Relaxed surfaces of AuPd3S4 (Pmmm)

Miller indices refer to the conventional cell with roughly a = 7.0 Å, b = 3.6 Å, c = 6.2 Å. A slab's termination, or an adsorbate's site, needn't be the most stable one. Unless it was free, the lattice is the bulk crystal's, which may come from another functional.

A (011) slab with OH added as an adsorbate (3 Au, 1 H, 1 O, 9 Pd and 12 S atoms), relaxed in r2SCAN with the first 14 atoms held:
26
Lattice="7.0118 0 0 0 7.1993 0 0 0 22.0638" pbc="T T F"
S 0 6.79 5.887
S 3.506 6.886 6.122
Au 0 1.799 6.563
Pd 1.752 5.539 6.844
Pd 5.26 5.539 6.844
Pd 3.506 1.802 6.894
S 0 4.053 7.397
S 3.506 4.122 7.487
S 0 1.283 9.095
S 3.506 1.355 9.1
Au 0 3.556 9.782
Pd 3.506 3.556 9.782
Pd 1.762 7.156 9.782
Pd 5.25 7.156 9.782
S 0.041 5.827 10.515
S 3.465 5.759 10.521
S 3.515 3.048 12.071
S 6.952 3.043 12.102
Pd 1.74 1.607 12.658
Pd 5.227 1.618 12.677
Pd 3.78 5.348 12.732
Au 6.639 5.373 12.77
S 3.497 0.295 13.487
S 6.978 0.358 13.566
O 5.295 4.906 14.342
H 5.312 5.646 14.965

A (011) slab with OH added as an adsorbate (3 Au, 1 H, 1 O, 9 Pd and 12 S atoms), relaxed in r2SCAN with the first 14 atoms held:
26
Lattice="7.0118 0 0 0 7.1993 0 0 0 22.0638" pbc="T T F"
S 0 6.79 5.887
S 3.506 6.886 6.122
Au 0 1.799 6.563
Pd 1.752 5.539 6.844
Pd 5.26 5.539 6.844
Pd 3.506 1.802 6.894
S 0 4.053 7.397
S 3.506 4.122 7.487
S 0 1.283 9.095
S 3.506 1.355 9.1
Au 0 3.556 9.782
Pd 3.506 3.556 9.782
Pd 1.762 7.156 9.782
Pd 5.25 7.156 9.782
S 0 5.826 10.537
S 3.506 5.76 10.477
S 0 3.031 12.101
S 3.506 3.039 12.079
Pd 1.764 1.608 12.678
Pd 5.248 1.608 12.678
Pd 3.506 5.335 12.696
Au 0 5.345 12.828
S 3.506 0.268 13.435
S 0 0.364 13.592
O 0 4.721 14.71
H 0 5.505 15.275

A (011) slab (3 Au, 9 Pd and 12 S atoms), relaxed in r2SCAN with the first 14 atoms held:
24
Lattice="7.0118 0 0 0 7.1993 0 0 0 22.0638" pbc="T T F"
S 0 6.79 5.887
S 3.506 6.886 6.122
Au 0 1.799 6.563
Pd 1.752 5.539 6.844
Pd 5.26 5.539 6.844
Pd 3.506 1.802 6.894
S 0 4.053 7.397
S 3.506 4.122 7.487
S 0 1.283 9.095
S 3.506 1.355 9.1
Au 0 3.556 9.782
Pd 3.506 3.556 9.782
Pd 1.762 7.156 9.782
Pd 5.25 7.156 9.782
S 0.003 5.83 10.473
S 3.502 5.759 10.468
S 3.482 2.997 12.078
S 6.99 3.067 12.172
Pd 1.728 1.585 12.729
Pd 5.235 1.587 12.729
Pd 3.49 5.316 12.675
Au 6.991 5.323 12.999
S 3.481 0.236 13.45
S 6.987 0.33 13.683

A (011) slab with O2H added as an adsorbate (3 Au, 1 H, 2 O, 9 Pd and 12 S atoms), relaxed in r2SCAN with the first 14 atoms held:
27
Lattice="7.0118 0 0 0 7.1993 0 0 0 22.0638" pbc="T T F"
S 0 6.79 5.887
S 3.506 6.886 6.122
Au 0 1.799 6.563
Pd 1.752 5.539 6.844
Pd 5.26 5.539 6.844
Pd 3.506 1.802 6.894
S 0 4.053 7.397
S 3.506 4.122 7.487
S 0 1.283 9.095
S 3.506 1.355 9.1
Au 0 3.556 9.782
Pd 3.506 3.556 9.782
Pd 1.762 7.156 9.782
Pd 5.25 7.156 9.782
S 3.528 5.755 10.519
S 6.99 5.829 10.527
S 0.043 3.033 12.097
S 3.502 3.05 12.073
Pd 1.782 1.623 12.68
Pd 5.277 1.614 12.676
Pd 3.276 5.345 12.737
Au 0.261 5.35 12.808
S 3.518 0.309 13.484
S 0.038 0.36 13.602
O 0.927 4.721 14.66
O 2.343 4.985 14.738
H 2.372 5.858 15.17

A (011) slab with O2H added as an adsorbate (3 Au, 1 H, 2 O, 9 Pd and 12 S atoms), relaxed in r2SCAN with the first 14 atoms held:
27
Lattice="7.0118 0 0 0 7.1993 0 0 0 22.0638" pbc="T T F"
S 0 6.79 5.887
S 3.506 6.886 6.122
Au 0 1.799 6.563
Pd 1.752 5.539 6.844
Pd 5.26 5.539 6.844
Pd 3.506 1.802 6.894
S 0 4.053 7.397
S 3.506 4.122 7.487
S 0 1.283 9.095
S 3.506 1.355 9.1
Au 0 3.556 9.782
Pd 3.506 3.556 9.782
Pd 1.762 7.156 9.782
Pd 5.25 7.156 9.782
S 0.018 5.827 10.51
S 3.486 5.758 10.53
S 3.541 3.031 12.059
S 7.009 3.052 12.115
Pd 1.791 1.613 12.693
Pd 5.274 1.624 12.692
Pd 3.736 5.328 12.766
Au 6.782 5.373 12.817
S 3.552 0.309 13.547
S 0.019 0.373 13.592
O 4.361 4.661 14.591
O 5.73 5.034 14.805
H 5.666 5.944 15.154
